Relaxed structures from a DFT study of interstitial H in amorphous In-Ga-Zn oxide (In:Ga:Zn = 2:1:1)

They can include metastable forms and reference structures, such as a clean host or a free molecule. Learned potentials proposed many of the starting structures, and made any amorphous part.

A periodic cell (Ga18HIn36O99Zn18, charge +1), relaxed in r2SCAN:
172
Lattice="12.9428 0 0 0 12.9428 0 0 0 12.9428" pbc="T T T"
O 3.329 5.768 0.005
O 8.722 11.625 0.019
O 9.175 4.008 0.134
O 1.832 2.707 0.242
O 6.973 8.909 0.163
In 12.353 9.307 0.534
O 2.42 12.542 0.458
O 10.052 0.968 0.619
O 9.98 8.697 0.694
Zn 5.468 10.091 0.734
In 3.628 1.336 0.816
O 12.214 2.959 0.906
In 1.417 6.312 0.933
Zn 7.016 7.167 0.864
Zn 8.48 9.932 0.921
In 5.084 4.916 1.012
O 3.642 9.498 1.272
O 11.181 11.262 1.283
O 6.041 11.778 1.408
Zn 2.622 11.188 1.792
Ga 8.748 4.561 1.881
Zn 9.368 12.346 1.912
In 7.08 2.047 2.021
Ga 0.834 2.871 1.986
H 2.987 4.148 2.014
O 12.427 7.735 1.991
O 0.813 10.343 2.025
O 10.719 5.22 2.054
O 5.471 6.812 2.059
In 10.788 2.064 2.175
O 6.77 4.203 2.199
O 8.294 6.401 2.205
In 10.29 7.288 2.234
O 0.979 4.73 2.336
O 5.058 1.751 2.392
O 3.66 4.583 2.553
Ga 12.358 11.565 2.639
O 2.364 2.047 2.735
O 8.997 2.938 2.788
O 8.426 10.618 2.819
O 7.807 0.3 2.919
O 2.239 7.045 2.874
In 4.137 8.172 2.983
O 0.319 0.112 3.138
Ga 6.745 11.575 3.085
In 0.935 8.708 3.259
O 10.558 0.33 3.409
Zn 12.024 4.656 3.352
O 5.47 9.821 3.421
O 3.098 12.124 3.419
O 12.375 2.743 3.492
In 6.546 5.869 3.66
Ga 2.005 0.571 3.802
In 4.253 3.013 3.849
Ga 1.81 5.461 3.85
O 11.681 10.498 3.965
O 10.094 7.813 4.269
In 9.619 10.089 4.508
O 2.798 9.232 4.56
In 8.854 0.9 4.653
O 0.078 5.669 4.701
O 5.073 7.162 4.678
In 12.13 0.972 4.824
In 4.153 10.971 4.823
O 6.054 12.075 4.764
Zn 6.19 8.743 4.928
O 2.725 4.387 5.001
O 5.486 4.436 4.966
O 0.238 8.573 5.131
O 7.271 2.237 5.226
Zn 11.651 7.403 5.25
O 7.93 5.574 5.252
O 1.292 1.362 5.39
Zn 5.842 0.922 5.527
O 4.101 1.772 5.489
O 7.941 9.171 5.479
O 8.824 11.913 5.634
Zn 8.726 7.343 5.699
Ga 12.481 10.351 5.73
O 10.416 1.712 5.786
Ga 7.084 3.965 5.875
O 12.606 12.193 6.062
In 4.159 5.791 6.155
Ga 2.076 8.635 6.232
O 2.139 6.734 6.308
O 5.376 9.9 6.34
O 10.821 9.821 6.369
O 3.082 11.922 6.362
In 2.474 2.798 6.479
Ga 0.553 5.716 6.543
In 7.153 10.984 6.696
Zn 1.37 12.718 6.688
O 12.024 6.742 7.029
O 0.823 9.796 7.118
Zn 10.19 11.485 7.067
O 5.935 12.867 7.381
O 0.893 4.19 7.525
O 5.33 6.937 7.493
Ga 9.98 1.663 7.561
O 3.665 4.225 7.609
O 8.839 7.563 7.642
O 6.845 4.326 7.692
Ga 4.063 12.753 7.67
Ga 5.002 8.771 7.81
O 3.186 8.912 7.768
O 2.668 1.155 7.929
Zn 12.554 8.405 7.939
O 8.174 1.78 8.013
O 10.439 0.012 8.191
O 8.667 10.763 8.237
O 10.432 3.276 8.251
In 7.214 6.412 8.302
Zn 5.205 3.631 8.631
Ga 6.825 0.844 8.814
Zn 10.562 6.488 8.779
Ga 9.133 9.056 8.774
O 6.416 9.27 8.817
O 12.938 1.663 8.932
Zn 8.536 3.606 8.854
Zn 2.28 4.816 8.868
O 10.927 8.575 9.025
In 2.092 10.282 8.965
O 3.865 11.533 8.99
In 12.202 3.697 9.199
O 8.945 5.492 9.325
O 0.393 11.507 9.334
O 5.412 1.856 9.384
Ga 1.755 1.486 9.507
O 12.199 5.744 9.566
O 0.807 8.579 9.595
In 11.87 0.049 9.698
Zn 9.051 12.144 9.792
O 1.568 3.197 10.312
O 6.639 6.756 10.256
In 12.216 9.896 10.316
O 7.291 12.768 10.263
O 2.432 5.914 10.374
O 4.682 4.242 10.466
O 10.657 11.234 10.521
O 8.691 8.818 10.623
O 7.755 3.322 10.714
O 2.329 0.416 10.828
O 10.053 0.74 10.784
In 0.501 6.865 10.846
In 6.519 9.015 10.883
In 4.13 12.102 10.941
In 4.706 6.254 11.008
O 11.374 3.343 11.207
O 4.511 8.259 11.21
O 2.524 10.696 11.182
In 8.049 5.37 11.295
In 5.849 2.498 11.404
O 11.747 8.284 11.662
O 5.633 10.816 11.739
O 12.701 0.368 11.762
In 2.829 4.071 11.761
Ga 9.92 8.104 11.81
In 9.214 2.195 11.948
Ga 1.298 12.124 11.907
In 0.106 2.377 12.001
O 4.952 0.626 12.135
O 9.729 6.325 12.102
O 12.934 10.783 12.148
In 2.972 9.017 12.265
O 0.188 5.435 12.436
In 10.786 12.271 12.392
In 6.871 12.49 12.455
O 6.396 5.737 12.575
O 1.264 8.026 12.692
In 11.158 4.835 12.755
O 7.308 1.653 12.889
O 4.484 3.166 12.903

A periodic cell (Ga18HIn36O99Zn18, charge +1), relaxed in HSE06:
172
Lattice="12.9428 0 0 0 12.9428 0 0 0 12.9428" pbc="T T T"
O 8.711 11.64 0.032
O 9.207 3.991 0.135
O 1.831 2.711 0.211
O 6.966 8.912 0.179
O 2.437 12.54 0.448
In 12.356 9.3 0.538
O 10.044 0.974 0.632
O 9.947 8.671 0.705
Zn 5.465 10.097 0.748
In 3.636 1.336 0.803
O 12.22 2.938 0.901
In 1.454 6.283 0.908
Zn 7.005 7.162 0.87
Zn 8.479 9.942 0.929
In 5.093 4.899 1.001
O 3.638 9.495 1.277
O 11.19 11.26 1.269
O 6.052 11.783 1.414
Zn 2.616 11.191 1.795
Ga 8.759 4.567 1.868
Zn 9.363 12.364 1.924
In 7.081 2.055 2.016
Ga 0.832 2.873 1.97
H 2.996 4.119 2.001
O 10.725 5.236 2.043
O 12.401 7.778 2.012
O 0.811 10.338 2.043
O 5.461 6.793 2.061
In 10.783 2.08 2.172
O 6.772 4.2 2.185
O 8.297 6.393 2.205
In 10.286 7.29 2.248
O 0.991 4.727 2.321
O 5.058 1.768 2.376
O 3.666 4.561 2.53
Ga 12.356 11.552 2.634
O 2.358 2.04 2.698
O 8.997 2.951 2.775
O 8.431 10.646 2.831
O 7.801 0.329 2.938
O 2.244 7.04 2.854
In 4.145 8.165 2.985
O 0.304 0.108 3.128
Ga 6.757 11.603 3.087
In 0.952 8.693 3.246
Zn 12.032 4.659 3.342
O 10.545 0.366 3.411
O 5.452 9.817 3.425
O 3.083 12.124 3.426
O 12.371 2.745 3.48
In 6.545 5.857 3.649
Ga 1.99 0.578 3.771
In 4.262 3.018 3.837
Ga 1.811 5.461 3.836
O 11.648 10.539 3.976
O 10.098 7.817 4.275
In 9.617 10.098 4.516
O 2.811 9.223 4.561
In 8.861 0.912 4.664
O 0.092 5.678 4.688
O 5.086 7.154 4.667
In 12.133 0.973 4.81
In 4.155 10.969 4.809
O 6.05 12.074 4.761
Zn 6.178 8.754 4.933
O 2.736 4.403 4.986
O 5.491 4.436 4.953
O 0.245 8.616 5.106
O 7.921 5.579 5.235
Zn 11.674 7.428 5.242
O 7.287 2.239 5.252
O 1.303 1.386 5.358
Zn 5.843 0.928 5.534
O 4.112 1.802 5.477
O 7.941 9.185 5.46
O 8.816 11.925 5.639
Zn 8.722 7.352 5.699
Ga 12.48 10.371 5.726
O 10.431 1.681 5.806
Ga 7.085 3.976 5.867
O 12.644 12.206 6.035
In 4.162 5.798 6.142
Ga 2.077 8.646 6.233
O 2.145 6.747 6.3
O 3.11 11.929 6.344
O 10.829 9.839 6.371
O 5.388 9.91 6.355
In 2.488 2.811 6.462
Ga 0.564 5.724 6.533
Zn 1.406 12.746 6.641
In 7.156 10.993 6.67
O 12.045 6.754 7.015
O 0.817 9.79 7.119
Zn 10.161 11.478 7.087
O 5.931 12.871 7.39
O 0.9 4.193 7.505
O 5.327 6.945 7.472
Ga 9.993 1.65 7.578
O 3.671 4.232 7.591
O 8.786 7.576 7.644
O 6.849 4.333 7.682
Ga 4.064 12.74 7.673
Ga 4.996 8.774 7.815
O 3.181 8.93 7.773
O 2.666 1.157 7.912
Zn 12.529 8.418 7.944
O 8.191 1.769 8.035
O 10.449 0.001 8.216
O 8.637 10.751 8.239
O 10.445 3.263 8.258
In 7.194 6.41 8.304
Zn 5.207 3.641 8.627
Ga 6.828 0.844 8.819
Zn 10.562 6.489 8.815
Ga 9.096 9.046 8.791
Zn 8.543 3.604 8.855
Zn 2.283 4.792 8.872
O 6.379 9.244 8.865
O 12.935 1.659 8.98
O 10.896 8.57 9.035
In 2.068 10.272 8.975
O 3.828 11.546 9
In 12.207 3.693 9.198
O 8.932 5.495 9.315
O 5.431 1.87 9.387
O 0.372 11.478 9.361
Ga 1.764 1.477 9.498
O 12.214 5.735 9.558
O 0.78 8.575 9.608
In 11.877 0.036 9.721
Zn 9.06 12.151 9.803
O 1.617 3.189 10.283
O 6.617 6.727 10.251
In 12.199 9.887 10.342
O 7.303 12.782 10.272
O 2.431 5.909 10.375
O 4.684 4.245 10.467
O 8.67 8.803 10.641
O 10.659 11.241 10.553
O 7.758 3.325 10.732
O 2.315 0.393 10.816
O 10.065 0.753 10.811
In 0.508 6.856 10.842
In 6.501 9.006 10.911
In 4.118 12.088 10.948
In 4.697 6.245 11.019
O 11.429 3.355 11.202
O 2.533 10.677 11.184
In 8.035 5.372 11.277
O 4.52 8.234 11.285
In 5.853 2.488 11.397
In 2.849 4.046 11.743
O 11.729 8.289 11.681
O 5.628 10.82 11.744
O 12.699 0.348 11.782
Ga 9.906 8.092 11.826
Ga 1.298 12.109 11.909
In 9.189 2.183 11.967
In 0.108 2.352 12
O 4.948 0.619 12.118
O 9.725 6.304 12.068
O 0.023 10.751 12.158
In 2.964 9.017 12.281
O 0.166 5.468 12.445
In 10.767 12.286 12.407
In 6.861 12.484 12.454
O 6.403 5.73 12.578
In 11.16 4.833 12.738
O 1.278 8.005 12.701
O 7.295 1.646 12.892
O 4.495 3.153 12.888
O 3.338 5.729 12.936

A periodic cell (Ga18HIn36O99Zn18, charge -1), relaxed in r2SCAN:
172
Lattice="12.9428 0 0 0 12.9428 0 0 0 12.9428" pbc="T T T"
O 8.707 11.597 0.025
O 6.985 8.877 0.133
O 1.803 2.628 0.206
O 9.433 3.885 0.419
O 2.421 12.518 0.423
In 12.288 9.264 0.54
O 10.05 0.942 0.637
O 9.969 8.606 0.706
Zn 5.484 10.062 0.705
In 3.58 1.367 0.801
H 11.489 6.181 0.786
Zn 7.044 7.107 0.823
O 12.222 2.984 0.887
In 1.308 6.308 0.916
Zn 8.505 9.886 0.928
In 4.942 4.956 1.083
O 3.649 9.51 1.257
O 11.173 11.221 1.283
O 6.033 11.749 1.395
Zn 2.623 11.196 1.786
Ga 0.854 2.904 1.947
Zn 9.368 12.353 1.931
In 7.039 2.029 2.007
O 5.503 6.866 2.037
O 12.47 7.768 2.049
O 0.832 10.324 2.01
In 10.755 2.163 2.133
Ga 8.784 4.511 2.097
O 6.751 4.19 2.231
O 8.282 6.387 2.167
In 10.348 7.114 2.249
O 0.905 4.747 2.312
O 5.03 1.727 2.368
Ga 12.385 11.536 2.61
O 2.357 2.049 2.72
O 3.694 4.737 2.734
O 2.265 7.091 2.789
O 8.431 10.604 2.805
O 7.765 0.265 2.906
O 8.9 2.772 2.913
O 10.455 5.098 2.867
In 4.146 8.177 2.954
O 0.354 0.056 3.148
Ga 6.741 11.551 3.075
In 0.971 8.708 3.289
O 10.561 0.364 3.363
O 5.473 9.827 3.428
O 3.111 12.122 3.416
O 12.414 2.671 3.468
Zn 12.085 4.569 3.613
Ga 2.097 5.353 3.608
In 6.486 5.854 3.652
Ga 2.027 0.583 3.8
In 4.228 3.055 3.775
O 11.696 10.522 3.969
O 10.148 7.844 4.267
In 9.645 10.071 4.481
In 8.856 0.989 4.576
O 2.807 9.236 4.588
O 0.196 5.754 4.683
O 5.048 7.171 4.665
In 12.123 0.934 4.779
In 4.155 10.967 4.823
O 6.053 12.075 4.768
Zn 6.186 8.722 4.936
O 5.463 4.431 5.014
O 2.635 4.437 5.102
Zn 11.736 7.292 5.168
O 0.249 8.598 5.16
O 7.258 2.234 5.298
O 7.873 5.607 5.273
O 1.29 1.35 5.388
O 4.065 1.762 5.386
O 7.942 9.186 5.441
Zn 5.81 0.938 5.503
Zn 8.774 7.352 5.646
O 8.839 11.958 5.584
Ga 12.474 10.351 5.736
O 10.427 1.705 5.777
Ga 7.056 3.976 5.892
O 12.599 12.197 6.077
In 4.134 5.793 6.153
Ga 2.081 8.663 6.271
O 5.393 9.915 6.338
O 10.808 9.857 6.37
O 3.094 11.922 6.37
In 2.491 2.781 6.456
Ga 0.654 5.713 6.488
O 2.191 6.791 6.47
In 7.172 11.027 6.611
Zn 1.377 12.711 6.661
O 12.069 6.706 7.018
Zn 10.176 11.527 7.031
O 0.819 9.825 7.144
O 5.923 12.895 7.381
Ga 9.977 1.67 7.545
O 0.893 4.191 7.535
O 5.318 6.972 7.451
O 3.691 4.185 7.595
O 8.821 7.594 7.598
O 6.83 4.323 7.71
Ga 4.066 12.738 7.693
Ga 5.008 8.8 7.813
O 3.202 8.988 7.791
O 2.683 1.155 7.926
Zn 12.538 8.39 7.899
O 8.186 1.786 8.067
O 10.429 0.023 8.198
O 10.445 3.28 8.235
In 7.195 6.431 8.224
O 8.647 10.786 8.201
Zn 5.208 3.636 8.66
Zn 10.542 6.498 8.747
Ga 9.103 9.075 8.747
Ga 6.817 0.845 8.832
O 6.424 9.269 8.823
Zn 8.547 3.605 8.866
Zn 2.329 4.772 8.859
O 12.936 1.651 8.952
O 10.904 8.584 8.984
In 2.068 10.291 9
O 3.85 11.55 9.031
In 12.235 3.711 9.146
O 8.898 5.504 9.235
O 5.426 1.866 9.423
O 0.366 11.492 9.393
Ga 1.765 1.494 9.502
O 12.119 5.737 9.638
O 0.777 8.572 9.578
In 11.851 0.046 9.713
Zn 9.042 12.156 9.776
O 6.553 6.761 10.182
O 1.599 3.211 10.261
O 2.498 5.979 10.275
In 12.163 9.856 10.319
O 7.282 12.745 10.263
O 4.658 4.238 10.473
O 10.63 11.235 10.513
O 8.674 8.811 10.6
O 2.288 0.392 10.819
O 10.031 0.754 10.809
O 7.775 3.351 10.772
In 0.557 6.836 10.787
In 6.505 9.02 10.88
In 4.646 6.256 11.024
In 4.092 12.105 10.994
O 11.362 3.339 11.159
In 7.891 5.421 11.182
O 4.498 8.28 11.225
O 2.501 10.666 11.202
In 5.8 2.555 11.444
O 11.693 8.23 11.646
O 5.628 10.829 11.734
O 12.67 0.344 11.779
In 2.676 4.163 11.823
Ga 9.866 8.037 11.813
Ga 1.256 12.088 11.898
In 9.228 2.229 12.008
In 0.072 2.361 11.99
O 9.569 6.256 11.965
O 4.936 0.65 12.149
O 0.526 5.203 12.236
O 12.893 10.741 12.152
In 2.937 8.975 12.29
In 10.75 12.252 12.398
In 6.866 12.495 12.454
In 11.2 4.888 12.582
O 6.301 5.697 12.567
O 1.195 8.002 12.645
O 7.295 1.665 12.88
O 4.407 3.216 12.92
O 3.308 5.872 12.93

A periodic cell (Ga18HIn36O99Zn18, charge -1), relaxed in HSE06:
172
Lattice="12.9428 0 0 0 12.9428 0 0 0 12.9428" pbc="T T T"
O 8.692 11.622 0.041
O 1.801 2.601 0.174
O 6.966 8.89 0.151
O 9.431 3.9 0.381
O 2.441 12.506 0.417
In 12.27 9.259 0.547
O 10.033 0.957 0.659
H 11.661 6.189 0.695
O 9.912 8.594 0.724
Zn 5.463 10.075 0.715
In 3.587 1.36 0.785
Zn 7.013 7.115 0.831
O 12.225 2.942 0.894
In 1.407 6.226 0.856
Zn 8.48 9.91 0.941
In 4.959 4.928 1.074
O 3.632 9.501 1.257
O 11.18 11.226 1.269
O 6.044 11.755 1.402
Zn 2.606 11.188 1.793
Ga 0.856 2.892 1.929
Zn 9.356 12.372 1.949
In 7.04 2.044 2.009
O 5.478 6.846 2.042
O 0.823 10.311 2.038
In 10.754 2.163 2.149
Ga 8.793 4.529 2.061
O 12.365 7.837 2.088
O 6.747 4.19 2.215
O 8.265 6.387 2.175
O 5.029 1.748 2.35
O 0.916 4.735 2.284
In 10.306 7.163 2.282
Ga 12.376 11.517 2.615
O 2.349 2.033 2.689
O 3.678 4.718 2.704
O 10.485 5.138 2.769
O 2.254 7.079 2.754
O 8.43 10.636 2.826
O 7.756 0.301 2.932
O 8.906 2.81 2.887
In 4.139 8.169 2.957
O 0.327 0.056 3.137
Ga 6.745 11.58 3.081
In 0.959 8.668 3.265
O 10.54 0.395 3.382
O 5.447 9.823 3.424
O 3.087 12.117 3.423
O 12.402 2.684 3.472
Zn 12.093 4.594 3.564
Ga 2.088 5.348 3.596
In 6.483 5.846 3.64
Ga 2.002 0.581 3.771
In 4.224 3.06 3.758
O 11.648 10.566 3.988
O 10.131 7.85 4.302
In 9.632 10.082 4.505
In 8.856 0.992 4.603
O 2.812 9.22 4.578
O 0.209 5.76 4.658
O 5.057 7.164 4.654
In 12.123 0.94 4.775
In 4.149 10.96 4.807
O 6.038 12.073 4.763
Zn 6.166 8.739 4.935
O 5.465 4.434 4.993
O 2.643 4.444 5.086
O 0.248 8.638 5.132
O 7.867 5.608 5.25
Zn 11.748 7.321 5.177
O 7.271 2.239 5.311
O 1.3 1.368 5.359
O 4.079 1.792 5.374
O 7.928 9.204 5.435
Zn 5.81 0.942 5.505
O 8.817 11.968 5.608
Zn 8.749 7.362 5.667
Ga 12.467 10.369 5.738
O 10.435 1.676 5.803
Ga 7.054 3.989 5.879
In 4.14 5.799 6.139
O 12.635 12.208 6.054
Ga 2.076 8.668 6.261
O 5.393 9.921 6.349
O 3.117 11.922 6.349
In 2.507 2.79 6.437
O 2.201 6.797 6.434
O 10.81 9.877 6.382
Ga 0.669 5.715 6.466
In 7.163 11.023 6.613
Zn 1.41 12.736 6.625
O 12.104 6.713 7.005
O 0.807 9.807 7.146
Zn 10.144 11.525 7.059
O 5.319 6.977 7.437
O 5.921 12.894 7.39
O 0.902 4.192 7.511
Ga 9.993 1.661 7.571
O 3.712 4.185 7.565
O 8.754 7.613 7.614
O 6.842 4.331 7.697
Ga 4.066 12.721 7.688
Ga 4.994 8.798 7.815
O 3.189 8.996 7.789
O 2.673 1.144 7.901
Zn 12.523 8.386 7.918
O 8.204 1.777 8.083
O 10.446 0.016 8.23
In 7.174 6.424 8.243
O 8.622 10.776 8.216
O 10.466 3.269 8.253
Zn 5.216 3.642 8.655
Ga 6.823 0.844 8.835
Zn 2.355 4.746 8.849
Zn 10.542 6.501 8.835
Ga 9.072 9.066 8.771
Zn 8.559 3.606 8.871
O 6.369 9.271 8.866
O 12.937 1.656 9.033
O 10.876 8.567 9.004
In 2.046 10.275 9.005
O 3.81 11.561 9.034
In 12.254 3.714 9.147
O 8.891 5.507 9.243
O 5.444 1.873 9.42
O 0.344 11.459 9.41
Ga 1.788 1.486 9.495
O 12.156 5.736 9.635
O 0.757 8.564 9.601
In 11.865 0.03 9.743
Zn 9.056 12.163 9.797
O 1.704 3.216 10.187
O 2.548 6.007 10.227
O 6.544 6.744 10.191
O 7.299 12.762 10.272
In 12.155 9.845 10.351
O 4.683 4.238 10.475
O 8.646 8.813 10.621
O 10.641 11.245 10.554
O 2.275 0.369 10.811
O 10.048 0.773 10.843
O 7.778 3.352 10.785
In 0.621 6.802 10.771
In 6.479 9.02 10.904
In 4.646 6.251 11.026
In 4.081 12.091 10.993
O 11.421 3.367 11.163
In 7.889 5.418 11.189
O 2.513 10.646 11.196
O 4.505 8.261 11.303
In 5.801 2.547 11.432
O 11.658 8.262 11.675
O 5.622 10.841 11.739
O 12.667 0.318 11.807
In 2.704 4.121 11.793
Ga 9.841 8.043 11.836
O 9.573 6.257 11.945
Ga 1.261 12.072 11.907
In 9.199 2.221 12.029
In 0.061 2.333 12
O 4.931 0.643 12.127
O 0.639 5.145 12.18
O 0.003 10.697 12.169
In 2.914 8.973 12.3
In 10.727 12.277 12.42
In 6.852 12.496 12.453
In 11.204 4.895 12.581
O 6.315 5.691 12.574
O 1.205 7.946 12.655
O 7.278 1.664 12.887
O 4.412 3.196 12.904
O 3.353 5.824 12.898

A periodic cell (Ga18HIn36O99Zn18, charge +1), relaxed in r2SCAN:
172
Lattice="12.9428 0 0 0 12.9428 0 0 0 12.9428" pbc="T T T"
O 8.72 11.631 0.02
O 1.807 2.674 0.192
O 9.136 4.009 0.156
O 6.981 8.91 0.166
O 2.975 5.642 0.319
O 2.426 12.547 0.439
In 12.304 9.38 0.539
O 10.052 0.976 0.618
O 9.985 8.718 0.715
Zn 5.465 10.096 0.747
In 3.606 1.367 0.824
Zn 6.998 7.154 0.842
O 12.21 2.981 0.883
Zn 8.473 9.942 0.934
In 1.004 6.47 1.03
In 5.149 4.844 1.121
H 2.999 5.162 1.194
O 3.638 9.519 1.275
O 11.188 11.277 1.28
O 6.054 11.783 1.411
Zn 2.61 11.21 1.79
Ga 0.87 2.917 1.931
Ga 8.779 4.559 1.931
Zn 9.37 12.352 1.912
In 7.101 2.039 2.032
O 12.419 7.766 1.991
O 0.801 10.357 2.023
O 10.721 5.224 2.085
O 5.483 6.819 2.052
In 10.824 2.057 2.172
O 8.278 6.401 2.203
In 10.253 7.287 2.24
O 6.815 4.192 2.266
O 0.908 4.755 2.311
O 5.064 1.814 2.358
O 3.665 4.716 2.636
O 2.363 2.054 2.708
Ga 12.345 11.59 2.659
O 9.025 2.913 2.802
O 2.215 7.115 2.834
O 8.433 10.621 2.826
O 7.814 0.296 2.924
In 4.128 8.173 2.968
O 0.336 0.114 3.147
Ga 6.75 11.571 3.09
In 0.952 8.767 3.31
O 10.579 0.312 3.401
Zn 12.065 4.656 3.405
O 5.469 9.827 3.415
O 3.104 12.137 3.417
O 12.392 2.735 3.477
Ga 2.08 5.375 3.62
In 6.521 5.89 3.698
Ga 2.021 0.596 3.802
In 4.211 3.083 3.798
O 11.697 10.483 3.964
O 10.135 7.809 4.275
In 9.636 10.088 4.512
In 8.868 0.921 4.642
O 2.801 9.251 4.589
O 0.122 5.722 4.664
O 5.057 7.188 4.688
In 12.149 0.986 4.824
In 4.154 10.979 4.824
O 6.052 12.088 4.762
Zn 6.197 8.755 4.921
O 5.484 4.455 5.011
O 2.68 4.436 5.065
O 7.28 2.245 5.233
Zn 11.729 7.292 5.181
O 0.238 8.586 5.165
O 7.932 5.592 5.268
O 1.302 1.373 5.393
O 4.084 1.803 5.421
Zn 5.818 0.953 5.495
O 7.951 9.173 5.465
O 8.825 11.934 5.621
Zn 8.768 7.357 5.693
O 10.428 1.721 5.778
Ga 12.474 10.345 5.755
Ga 7.086 3.972 5.881
O 12.615 12.195 6.058
In 4.147 5.811 6.182
Ga 2.088 8.65 6.269
O 5.396 9.911 6.343
O 2.172 6.772 6.435
O 10.802 9.854 6.376
O 3.102 11.939 6.368
In 2.487 2.813 6.482
Ga 0.619 5.699 6.474
In 7.159 11.018 6.667
Zn 1.383 12.716 6.666
O 12.057 6.708 7.017
O 0.828 9.809 7.145
Zn 10.183 11.514 7.061
O 5.938 12.896 7.369
O 0.912 4.2 7.536
O 5.337 6.943 7.532
Ga 9.982 1.68 7.551
O 3.671 4.238 7.639
O 8.86 7.577 7.638
O 6.863 4.329 7.705
Ga 4.074 12.769 7.684
Ga 5.019 8.79 7.816
O 3.209 8.956 7.793
O 2.686 1.178 7.93
Zn 12.587 8.357 7.928
O 8.183 1.792 8.029
O 10.438 0.032 8.186
O 10.437 3.297 8.225
O 8.655 10.775 8.23
In 7.251 6.413 8.279
Zn 5.216 3.616 8.614
Zn 10.588 6.492 8.738
Ga 6.83 0.849 8.814
Ga 9.154 9.075 8.769
O 12.933 1.677 8.941
Zn 8.553 3.618 8.86
Zn 2.28 4.82 8.909
O 6.404 9.28 8.856
O 10.946 8.586 9.007
In 2.095 10.306 8.976
O 3.872 11.561 9.009
In 12.209 3.72 9.166
O 8.972 5.501 9.333
O 0.396 11.52 9.347
O 5.417 1.859 9.393
Ga 1.754 1.506 9.498
O 12.214 5.756 9.571
O 0.815 8.577 9.596
In 11.866 0.054 9.69
Zn 9.04 12.145 9.788
O 6.698 6.769 10.247
O 1.566 3.225 10.295
In 12.211 9.899 10.299
O 7.282 12.771 10.269
O 4.673 4.23 10.459
O 2.48 5.901 10.478
O 10.651 11.24 10.507
O 8.696 8.847 10.62
O 7.748 3.335 10.719
O 2.317 0.428 10.819
O 10.037 0.741 10.781
In 4.785 6.239 10.893
In 0.489 6.89 10.852
In 6.527 9.039 10.907
In 4.117 12.125 10.963
O 11.329 3.347 11.18
O 2.529 10.694 11.184
In 8.041 5.37 11.303
O 4.546 8.191 11.336
In 5.841 2.512 11.412
O 11.72 8.314 11.672
O 12.684 0.376 11.753
In 2.799 4.081 11.783
Ga 9.902 8.123 11.82
O 5.617 10.826 11.755
In 9.205 2.197 11.947
Ga 1.288 12.138 11.896
In 0.064 2.384 11.972
O 4.94 0.658 12.149
O 12.923 10.807 12.129
O 9.668 6.355 12.156
In 2.962 9.018 12.28
O 0.069 5.485 12.419
In 10.775 12.281 12.379
In 6.865 12.5 12.459
O 6.308 5.71 12.562
In 11.091 4.819 12.741
O 1.226 8.065 12.652
O 7.301 1.664 12.892
O 4.463 3.226 12.903
